Relaxed structures from a DFT study of a neutral As atom on Si's site in clean Si(001)-2×1, with its top layer of As

They can include metastable forms and reference structures, such as a clean host or a free molecule. Learned potentials proposed many of the starting structures, and made any amorphous part.

A slab (As17H32Si207, net moment 1 μB), relaxed in r2SCAN+rVV10 with the first 64 atoms held:
256
Lattice="15.3748 0 0 0 15.3748 0 0 0 32.5" pbc="T T F"
H 1.133 1.922 6
H 2.711 1.922 6
H 4.977 1.922 6
H 6.554 1.922 6
H 8.82 1.922 6
H 10.398 1.922 6
H 12.664 1.922 6
H 14.242 1.922 6
H 1.133 5.766 6
H 2.711 5.766 6
H 4.977 5.766 6
H 6.554 5.766 6
H 8.82 5.766 6
H 10.398 5.766 6
H 12.664 5.766 6
H 14.242 5.766 6
H 1.133 9.609 6
H 2.711 9.609 6
H 4.977 9.609 6
H 6.554 9.609 6
H 8.82 9.609 6
H 10.398 9.609 6
H 12.664 9.609 6
H 14.242 9.609 6
H 1.133 13.453 6
H 2.711 13.453 6
H 4.977 13.453 6
H 6.554 13.453 6
H 8.82 13.453 6
H 10.398 13.453 6
H 12.664 13.453 6
H 14.242 13.453 6
Si 0 1.922 6.968
Si 3.844 1.922 6.968
Si 7.687 1.922 6.968
Si 11.531 1.922 6.968
Si 0 5.766 6.968
Si 3.844 5.766 6.968
Si 7.687 5.766 6.968
Si 11.531 5.766 6.968
Si 0 9.609 6.968
Si 3.844 9.609 6.968
Si 7.687 9.609 6.968
Si 11.531 9.609 6.968
Si 0 13.453 6.968
Si 3.844 13.453 6.968
Si 7.687 13.453 6.968
Si 11.531 13.453 6.968
Si 0 0 8.327
Si 3.844 0 8.327
Si 7.687 0 8.327
Si 11.531 0 8.327
Si 0 3.844 8.327
Si 3.844 3.844 8.327
Si 7.687 3.844 8.327
Si 11.531 3.844 8.327
Si 0 7.687 8.327
Si 3.844 7.687 8.327
Si 7.687 7.687 8.327
Si 11.531 7.687 8.327
Si 0 11.531 8.327
Si 3.844 11.531 8.327
Si 7.687 11.531 8.327
Si 11.531 11.531 8.327
Si 1.922 0 9.681
Si 5.766 0 9.688
Si 9.609 0 9.68
Si 13.453 0.001 9.688
Si 1.922 3.844 9.68
Si 5.766 3.844 9.688
Si 9.609 3.844 9.68
Si 13.453 3.844 9.688
Si 1.922 7.687 9.68
Si 5.766 7.687 9.688
Si 9.609 7.687 9.68
Si 13.453 7.687 9.688
Si 1.922 11.532 9.681
Si 5.766 11.531 9.688
Si 9.609 11.531 9.68
Si 13.453 11.531 9.688
Si 1.922 1.922 11.035
Si 9.61 1.922 11.035
Si 1.922 5.765 11.035
Si 9.61 5.765 11.035
Si 1.922 9.609 11.035
Si 9.61 9.609 11.035
Si 1.92 13.453 11.038
Si 9.609 13.453 11.035
Si 13.451 13.453 11.048
Si 5.766 1.922 11.05
Si 13.453 1.922 11.05
Si 5.766 5.765 11.05
Si 13.453 5.765 11.05
Si 5.766 9.609 11.05
Si 13.453 9.609 11.051
Si 5.766 13.453 11.05
Si 0.009 1.923 12.402
Si 3.835 1.922 12.401
Si 7.698 1.922 12.401
Si 11.522 1.922 12.401
Si 0.008 5.765 12.401
Si 3.835 5.765 12.401
Si 7.697 5.765 12.401
Si 11.522 5.765 12.401
Si 0.009 9.608 12.402
Si 3.835 9.609 12.401
Si 7.698 9.609 12.401
Si 11.522 9.609 12.402
Si 0.004 13.454 12.401
Si 3.836 13.453 12.402
Si 7.698 13.453 12.401
Si 11.522 13.453 12.402
Si 0.01 0.001 13.76
Si 3.831 0.001 13.76
Si 7.703 0 13.76
Si 11.517 0.001 13.76
Si 0.013 3.845 13.762
Si 3.831 3.844 13.76
Si 7.703 3.844 13.76
Si 11.517 3.844 13.761
Si 0.013 7.686 13.762
Si 3.83 7.687 13.76
Si 7.703 7.687 13.76
Si 11.517 7.687 13.761
Si 0.01 11.531 13.759
Si 3.832 11.53 13.76
Si 7.703 11.531 13.76
Si 11.517 11.531 13.76
Si 5.768 0.001 15.09
Si 9.611 0 15.15
Si 13.45 0.005 15.093
Si 1.923 3.844 15.148
Si 5.767 3.844 15.09
Si 13.452 3.845 15.092
Si 1.922 7.687 15.148
Si 5.767 7.687 15.089
Si 13.452 7.685 15.092
Si 1.92 11.534 15.142
Si 5.769 11.53 15.09
Si 9.611 11.531 15.15
Si 13.45 11.526 15.093
Si 1.921 15.372 15.143
Si 9.61 3.844 15.15
Si 9.61 7.687 15.15
Si 5.768 1.923 16.437
Si 13.446 1.928 16.444
Si 5.767 5.765 16.436
Si 13.451 5.765 16.442
Si 5.768 9.608 16.437
Si 13.446 9.603 16.444
Si 5.771 13.453 16.435
Si 13.458 13.453 16.432
Si 1.918 1.918 16.512
Si 9.61 1.922 16.522
Si 1.925 5.765 16.522
Si 9.61 5.765 16.523
Si 1.916 9.614 16.51
Si 9.61 9.609 16.522
Si 1.93 13.453 16.517
Si 9.613 13.453 16.52
Si 3.883 1.915 17.826
Si 7.647 1.922 17.84
Si 15.33 1.922 17.835
Si 3.892 5.766 17.84
Si 7.644 5.765 17.839
Si 11.573 5.764 17.846
Si 15.332 5.765 17.838
Si 3.88 9.619 17.822
Si 7.647 9.608 17.839
Si 15.33 9.609 17.834
Si 3.897 13.454 17.838
Si 7.646 13.453 17.837
Si 11.583 13.453 17.832
Si 15.339 13.452 17.828
Si 11.568 1.931 17.852
Si 11.568 9.599 17.851
Si 3.919 0.002 19.197
Si 7.63 -0.001 19.198
Si 3.899 3.831 19.185
Si 7.625 3.845 19.199
Si 15.308 3.842 19.195
Si 11.579 3.856 19.222
Si 3.896 7.703 19.18
Si 7.624 7.685 19.198
Si 11.578 7.674 19.221
Si 15.307 7.688 19.195
Si 3.918 11.531 19.195
Si 7.629 11.531 19.196
Si 11.605 11.532 19.192
Si 15.322 11.533 19.189
Si 11.605 15.373 19.193
Si 15.323 15.371 19.188
Si 1.932 -0.001 20.419
Si 1.92 3.84 20.42
Si 1.919 7.691 20.419
Si 1.931 11.532 20.419
Si 9.62 11.533 20.415
Si 9.621 15.37 20.417
Si 9.589 3.856 20.465
Si 9.588 7.67 20.465
Si 5.777 0.005 20.69
Si 5.756 3.822 20.663
Si 13.453 3.842 20.687
Si 5.752 7.714 20.656
Si 13.452 7.687 20.686
Si 5.775 11.528 20.686
Si 13.467 11.535 20.673
Si 13.469 15.368 20.672
Si 1.938 1.92 21.724
Si 9.63 1.909 21.73
Si 1.909 5.766 21.717
Si 1.936 9.612 21.723
Si 9.628 9.618 21.727
Si 1.934 13.453 21.724
Si 9.621 13.45 21.721
Si 9.574 5.763 21.813
Si 5.688 5.772 21.985
Si 5.796 1.923 22.112
Si 13.478 1.909 22.082
Si 13.446 5.765 22.096
Si 5.79 9.61 22.107
Si 13.474 9.618 22.083
Si 5.778 13.453 22.092
Si 13.468 13.452 22.087
Si 0.194 1.917 23.249
Si 11.391 1.894 23.24
Si 3.656 5.767 23.235
Si 0.191 9.613 23.249
Si 11.385 9.63 23.241
Si 11.371 13.45 23.244
Si 0.189 13.453 23.25
Si 7.878 13.45 23.248
Si 3.684 1.921 23.251
Si 7.911 1.88 23.281
Si 0.171 5.766 23.252
Si 11.362 5.761 23.299
Si 3.681 9.611 23.25
Si 7.903 9.646 23.27
Si 3.68 13.453 23.25
As 7.77 5.759 23.384
As 0.657 -0.001 24.679
As 3.21 0 24.678
As 0.653 3.843 24.675
As 3.206 3.848 24.67
As 10.984 3.781 24.7
As 0.651 7.689 24.675
As 3.205 7.685 24.671
As 10.963 7.74 24.697
As 0.656 11.532 24.679
As 3.21 11.531 24.678
As 10.909 11.539 24.677
As 8.354 11.554 24.684
As 8.359 15.343 24.687
As 10.913 15.361 24.677
As 8.482 3.664 24.806
As 8.453 7.847 24.783

A slab (As17H32Si207, net moment 1 μB), relaxed in r2SCAN+rVV10 with the first 64 atoms held:
256
Lattice="15.3748 0 0 0 15.3748 0 0 0 32.5" pbc="T T F"
H 1.133 1.922 6
H 2.711 1.922 6
H 4.977 1.922 6
H 6.554 1.922 6
H 8.82 1.922 6
H 10.398 1.922 6
H 12.664 1.922 6
H 14.242 1.922 6
H 1.133 5.766 6
H 2.711 5.766 6
H 4.977 5.766 6
H 6.554 5.766 6
H 8.82 5.766 6
H 10.398 5.766 6
H 12.664 5.766 6
H 14.242 5.766 6
H 1.133 9.609 6
H 2.711 9.609 6
H 4.977 9.609 6
H 6.554 9.609 6
H 8.82 9.609 6
H 10.398 9.609 6
H 12.664 9.609 6
H 14.242 9.609 6
H 1.133 13.453 6
H 2.711 13.453 6
H 4.977 13.453 6
H 6.554 13.453 6
H 8.82 13.453 6
H 10.398 13.453 6
H 12.664 13.453 6
H 14.242 13.453 6
Si 0 1.922 6.968
Si 3.844 1.922 6.968
Si 7.687 1.922 6.968
Si 11.531 1.922 6.968
Si 0 5.766 6.968
Si 3.844 5.766 6.968
Si 7.687 5.766 6.968
Si 11.531 5.766 6.968
Si 0 9.609 6.968
Si 3.844 9.609 6.968
Si 7.687 9.609 6.968
Si 11.531 9.609 6.968
Si 0 13.453 6.968
Si 3.844 13.453 6.968
Si 7.687 13.453 6.968
Si 11.531 13.453 6.968
Si 0 0 8.327
Si 3.844 0 8.327
Si 7.687 0 8.327
Si 11.531 0 8.327
Si 0 3.844 8.327
Si 3.844 3.844 8.327
Si 7.687 3.844 8.327
Si 11.531 3.844 8.327
Si 0 7.687 8.327
Si 3.844 7.687 8.327
Si 7.687 7.687 8.327
Si 11.531 7.687 8.327
Si 0 11.531 8.327
Si 3.844 11.531 8.327
Si 7.687 11.531 8.327
Si 11.531 11.531 8.327
Si 1.922 0 9.68
Si 5.766 0 9.688
Si 9.609 0 9.68
Si 13.453 0 9.687
Si 1.922 3.844 9.68
Si 5.765 3.844 9.688
Si 9.609 3.843 9.68
Si 13.453 3.843 9.688
Si 1.922 7.688 9.68
Si 5.766 7.687 9.688
Si 9.609 7.688 9.68
Si 13.453 7.688 9.688
Si 1.922 11.531 9.68
Si 5.766 11.531 9.688
Si 9.609 11.531 9.68
Si 13.453 11.531 9.687
Si 1.922 1.922 11.035
Si 9.609 1.922 11.035
Si 13.453 1.921 11.05
Si 1.922 5.766 11.035
Si 9.61 5.765 11.035
Si 13.453 5.766 11.05
Si 1.922 9.61 11.035
Si 9.609 9.61 11.035
Si 13.453 9.61 11.05
Si 1.922 13.453 11.036
Si 9.609 13.453 11.036
Si 13.453 13.453 11.047
Si 5.766 1.922 11.05
Si 5.766 5.766 11.051
Si 5.766 9.609 11.05
Si 5.766 13.453 11.051
Si 0.009 1.921 12.402
Si 3.835 1.922 12.402
Si 7.696 1.922 12.401
Si 11.523 1.921 12.401
Si 0.009 5.766 12.401
Si 3.834 5.765 12.401
Si 7.697 5.766 12.401
Si 11.522 5.765 12.401
Si 0.009 9.611 12.401
Si 3.835 9.609 12.401
Si 7.696 9.61 12.402
Si 11.522 9.61 12.402
Si 0.008 13.454 12.399
Si 3.835 13.452 12.403
Si 7.696 13.453 12.403
Si 11.523 13.452 12.4
Si 0.013 -0.001 13.76
Si 3.83 0 13.762
Si 7.701 0.001 13.761
Si 0.013 3.844 13.76
Si 3.83 3.844 13.76
Si 7.702 3.844 13.761
Si 11.518 3.842 13.76
Si 0.013 7.689 13.76
Si 3.829 7.687 13.76
Si 7.702 7.687 13.76
Si 11.518 7.687 13.76
Si 0.013 11.533 13.759
Si 3.83 11.53 13.761
Si 7.701 11.531 13.762
Si 11.518 11.532 13.76
Si 11.517 15.373 13.76
Si 1.921 -0.001 15.148
Si 5.766 0 15.093
Si 13.452 -0.001 15.09
Si 1.921 3.843 15.147
Si 5.766 3.843 15.089
Si 9.611 3.842 15.147
Si 13.453 3.844 15.09
Si 1.921 7.689 15.147
Si 5.765 7.688 15.089
Si 9.611 7.688 15.147
Si 13.453 7.687 15.09
Si 1.921 11.533 15.147
Si 5.766 11.531 15.093
Si 9.61 11.532 15.149
Si 13.453 11.532 15.09
Si 9.61 15.373 15.147
Si 5.766 1.923 16.439
Si 13.453 1.922 16.437
Si 5.766 5.765 16.435
Si 13.453 5.765 16.437
Si 5.765 9.607 16.439
Si 13.453 9.609 16.437
Si 5.766 13.453 16.441
Si 13.453 13.453 16.438
Si 1.919 1.921 16.518
Si 9.613 1.919 16.518
Si 1.919 5.766 16.516
Si 9.612 5.764 16.516
Si 1.918 9.612 16.517
Si 9.612 9.61 16.518
Si 1.924 13.452 16.522
Si 9.608 13.453 16.522
Si 3.887 1.92 17.837
Si 7.645 1.918 17.836
Si 11.577 1.921 17.838
Si 15.329 1.921 17.837
Si 3.884 5.767 17.831
Si 7.647 5.764 17.831
Si 11.575 5.766 17.838
Si 15.331 5.765 17.837
Si 3.886 9.614 17.835
Si 7.644 9.61 17.837
Si 11.577 9.61 17.838
Si 15.329 9.61 17.837
Si 3.889 13.454 17.843
Si 7.643 13.452 17.843
Si 11.573 13.454 17.838
Si 15.333 13.452 17.837
Si 3.909 0.004 19.202
Si 7.625 0.002 19.202
Si 11.595 0 19.197
Si 3.895 3.847 19.189
Si 7.637 3.844 19.188
Si 11.598 3.843 19.196
Si 15.308 3.843 19.196
Si 3.894 7.688 19.186
Si 7.636 7.683 19.189
Si 11.597 7.688 19.197
Si 15.308 7.688 19.195
Si 3.907 11.529 19.202
Si 7.623 11.527 19.202
Si 11.594 11.532 19.196
Si 15.311 11.531 19.197
Si 15.313 15.373 19.196
Si 1.922 0 20.426
Si 9.611 0.001 20.428
Si 1.917 3.84 20.426
Si 9.614 3.84 20.427
Si 1.918 7.691 20.425
Si 9.614 7.69 20.428
Si 1.921 11.53 20.427
Si 9.61 11.53 20.427
Si 5.767 3.785 20.632
Si 5.762 7.747 20.631
Si 5.767 0.005 20.689
Si 13.454 3.844 20.684
Si 13.453 7.687 20.684
Si 5.765 11.526 20.689
Si 13.453 11.533 20.679
Si 13.454 15.372 20.678
Si 1.92 1.921 21.733
Si 9.613 1.922 21.735
Si 1.904 5.766 21.72
Si 9.626 5.764 21.723
Si 1.92 9.609 21.734
Si 9.612 9.609 21.734
Si 1.922 13.453 21.729
Si 9.61 13.453 21.729
Si 5.768 1.922 22.114
Si 13.454 1.918 22.086
As 5.765 5.766 22.098
Si 13.453 5.765 22.094
Si 5.765 9.609 22.114
Si 13.453 9.613 22.086
Si 5.766 13.453 22.1
Si 13.454 13.453 22.091
Si 0.169 1.92 23.255
Si 3.663 1.924 23.263
Si 7.871 1.926 23.267
Si 11.366 1.918 23.255
Si 0.171 5.766 23.256
Si 3.582 5.768 23.3
Si 7.951 5.761 23.307
Si 11.362 5.764 23.256
Si 0.167 9.613 23.255
Si 3.662 9.606 23.265
Si 7.869 9.606 23.264
Si 11.364 9.611 23.255
Si 0.176 13.453 23.253
Si 3.666 13.452 23.256
Si 7.867 13.453 23.257
Si 11.357 13.452 23.253
As 0.64 -0.001 24.682
As 3.193 -0.001 24.685
As 0.626 3.84 24.684
As 3.188 3.841 24.705
As 8.351 3.84 24.712
As 10.915 3.837 24.684
As 0.622 7.693 24.683
As 3.185 7.69 24.708
As 8.347 7.69 24.708
As 10.909 7.691 24.684
As 0.641 11.535 24.681
As 3.194 11.533 24.686
As 8.339 11.532 24.685
As 10.892 11.532 24.682
As 8.339 15.372 24.687
As 10.892 15.37 24.681

A slab (As17H32Si207, net moment 0.5 μB), relaxed in r2SCAN+rVV10 with the first 64 atoms held:
256
Lattice="15.3748 0 0 0 15.3748 0 0 0 32.5" pbc="T T F"
H 1.133 1.922 6
H 2.711 1.922 6
H 4.977 1.922 6
H 6.554 1.922 6
H 8.82 1.922 6
H 10.398 1.922 6
H 12.664 1.922 6
H 14.242 1.922 6
H 1.133 5.766 6
H 2.711 5.766 6
H 4.977 5.766 6
H 6.554 5.766 6
H 8.82 5.766 6
H 10.398 5.766 6
H 12.664 5.766 6
H 14.242 5.766 6
H 1.133 9.609 6
H 2.711 9.609 6
H 4.977 9.609 6
H 6.554 9.609 6
H 8.82 9.609 6
H 10.398 9.609 6
H 12.664 9.609 6
H 14.242 9.609 6
H 1.133 13.453 6
H 2.711 13.453 6
H 4.977 13.453 6
H 6.554 13.453 6
H 8.82 13.453 6
H 10.398 13.453 6
H 12.664 13.453 6
H 14.242 13.453 6
Si 0 1.922 6.968
Si 3.844 1.922 6.968
Si 7.687 1.922 6.968
Si 11.531 1.922 6.968
Si 0 5.766 6.968
Si 3.844 5.766 6.968
Si 7.687 5.766 6.968
Si 11.531 5.766 6.968
Si 0 9.609 6.968
Si 3.844 9.609 6.968
Si 7.687 9.609 6.968
Si 11.531 9.609 6.968
Si 0 13.453 6.968
Si 3.844 13.453 6.968
Si 7.687 13.453 6.968
Si 11.531 13.453 6.968
Si 0 0 8.327
Si 3.844 0 8.327
Si 7.687 0 8.327
Si 11.531 0 8.327
Si 0 3.844 8.327
Si 3.844 3.844 8.327
Si 7.687 3.844 8.327
Si 11.531 3.844 8.327
Si 0 7.687 8.327
Si 3.844 7.687 8.327
Si 7.687 7.687 8.327
Si 11.531 7.687 8.327
Si 0 11.531 8.327
Si 3.844 11.531 8.327
Si 7.687 11.531 8.327
Si 11.531 11.531 8.327
Si 1.922 -0.001 9.68
Si 5.766 0 9.688
Si 9.609 0 9.68
Si 13.453 0 9.688
Si 1.922 3.844 9.68
Si 5.766 3.843 9.688
Si 9.609 3.844 9.68
Si 13.453 3.843 9.688
Si 1.922 7.687 9.68
Si 5.765 7.688 9.688
Si 9.609 7.687 9.68
Si 13.453 7.688 9.688
Si 1.922 11.532 9.68
Si 5.766 11.531 9.688
Si 9.609 11.531 9.68
Si 13.453 11.531 9.688
Si 1.922 1.921 11.035
Si 5.765 1.922 11.05
Si 9.609 1.922 11.035
Si 13.453 1.921 11.05
Si 1.922 5.766 11.035
Si 5.765 5.766 11.05
Si 9.609 5.766 11.035
Si 13.453 5.765 11.05
Si 1.922 9.61 11.035
Si 5.765 9.61 11.05
Si 9.609 9.609 11.035
Si 13.453 9.609 11.05
Si 1.922 13.453 11.036
Si 9.609 13.453 11.035
Si 5.766 13.453 11.051
Si 13.453 13.453 11.051
Si 0.01 1.922 12.401
Si 3.835 1.921 12.401
Si 7.697 1.922 12.401
Si 11.522 1.92 12.401
Si 0.009 5.765 12.401
Si 3.835 5.766 12.401
Si 7.696 5.766 12.401
Si 11.522 5.765 12.401
Si 0.009 9.61 12.401
Si 3.834 9.609 12.401
Si 7.696 9.611 12.401
Si 11.522 9.609 12.401
Si 0.008 13.453 12.402
Si 3.835 13.453 12.402
Si 7.696 13.453 12.402
Si 11.522 13.453 12.402
Si 0.014 0 13.761
Si 3.83 0 13.761
Si 7.702 0.001 13.761
Si 11.517 0 13.76
Si 0.015 3.843 13.759
Si 3.829 3.843 13.76
Si 7.701 3.844 13.758
Si 11.518 3.843 13.759
Si 0.015 7.688 13.76
Si 3.828 7.688 13.759
Si 7.701 7.688 13.759
Si 11.517 7.687 13.758
Si 0.014 11.531 13.761
Si 3.829 11.531 13.761
Si 7.701 11.531 13.76
Si 11.517 11.53 13.761
Si 1.922 -0.001 15.149
Si 5.767 0.001 15.09
Si 9.609 -0.001 15.149
Si 13.453 0 15.09
Si 1.923 3.844 15.148
Si 5.765 3.843 15.087
Si 9.61 3.843 15.146
Si 13.453 3.841 15.087
Si 1.921 7.687 15.148
Si 5.765 7.69 15.087
Si 9.609 7.688 15.145
Si 13.454 7.689 15.087
Si 1.922 11.532 15.149
Si 5.765 11.531 15.09
Si 9.61 11.532 15.149
Si 13.452 11.53 15.09
Si 5.764 1.924 16.436
Si 13.455 1.922 16.436
Si 5.76 5.766 16.43
Si 13.459 5.765 16.43
Si 5.763 9.609 16.436
Si 13.454 9.607 16.436
Si 5.764 13.453 16.436
Si 13.454 13.452 16.436
Si 1.922 1.921 16.519
Si 9.61 1.923 16.52
Si 1.922 5.766 16.518
Si 9.609 5.766 16.514
Si 1.922 9.609 16.519
Si 9.609 9.608 16.52
Si 1.922 13.453 16.521
Si 9.609 13.453 16.522
Si 3.886 1.922 17.836
Si 7.647 1.916 17.836
Si 11.573 1.919 17.835
Si 15.334 1.918 17.835
Si 3.889 5.766 17.835
Si 7.638 5.766 17.824
Si 11.581 5.765 17.824
Si 15.33 5.765 17.835
Si 3.885 9.613 17.835
Si 7.646 9.612 17.835
Si 11.572 9.615 17.836
Si 15.333 9.609 17.836
Si 3.89 13.453 17.837
Si 7.64 13.453 17.835
Si 11.579 13.453 17.835
Si 15.329 13.453 17.837
Si 3.906 0.001 19.195
Si 11.6 -0.001 19.196
Si 3.904 3.845 19.193
Si 7.604 3.849 19.186
Si 15.316 3.842 19.191
Si 11.619 3.85 19.186
Si 3.902 7.689 19.191
Si 7.6 7.681 19.186
Si 11.615 7.682 19.186
Si 15.315 7.686 19.193
Si 3.907 11.533 19.197
Si 7.619 11.532 19.196
Si 11.601 11.534 19.199
Si 15.313 11.53 19.195
Si 7.618 15.372 19.198
Si 15.311 15.373 19.197
Si 1.92 -0.001 20.423
Si 1.924 3.842 20.424
Si 9.613 3.786 20.368
Si 1.92 7.689 20.423
Si 9.606 7.745 20.368
Si 1.923 11.533 20.423
Si 9.61 11.537 20.413
Si 9.608 15.369 20.412
Si 5.755 3.837 20.679
Si 13.461 3.837 20.679
Si 5.758 7.694 20.679
Si 13.463 7.694 20.679
Si 5.761 11.535 20.681
Si 13.455 11.534 20.681
Si 5.763 15.372 20.681
Si 13.458 15.371 20.681
Si 1.922 1.92 21.724
Si 9.61 1.908 21.73
Si 1.922 5.766 21.722
As 9.609 5.766 21.696
Si 1.922 9.611 21.724
Si 9.608 9.623 21.73
Si 1.922 13.453 21.727
Si 9.609 13.453 21.728
Si 5.756 1.919 22.091
Si 13.462 1.918 22.091
Si 5.747 5.765 22.071
Si 13.472 5.765 22.071
Si 5.757 9.613 22.091
Si 13.462 9.613 22.091
Si 5.761 13.453 22.094
Si 13.458 13.453 22.094
Si 7.859 1.911 23.242
Si 11.36 1.911 23.243
Si 7.859 9.62 23.243
Si 11.359 9.619 23.242
Si 7.859 13.455 23.249
Si 11.36 13.451 23.25
Si 0.182 1.92 23.255
Si 3.661 1.92 23.255
Si 0.181 5.767 23.259
Si 3.662 5.764 23.259
Si 7.827 5.768 23.273
Si 11.392 5.763 23.273
Si 0.183 9.612 23.255
Si 3.661 9.611 23.255
Si 0.178 13.454 23.255
Si 3.666 13.452 23.255
As 0.646 0.001 24.684
As 3.198 -0.001 24.682
As 8.334 0.004 24.679
As 10.885 0.001 24.676
As 0.644 3.842 24.682
As 3.197 3.84 24.685
As 8.336 3.845 24.657
As 10.881 3.841 24.661
As 0.647 7.691 24.685
As 3.199 7.689 24.682
As 8.337 7.69 24.662
As 10.883 7.686 24.657
As 0.645 11.532 24.682
As 3.197 11.53 24.684
As 8.333 11.53 24.676
As 10.884 11.527 24.678
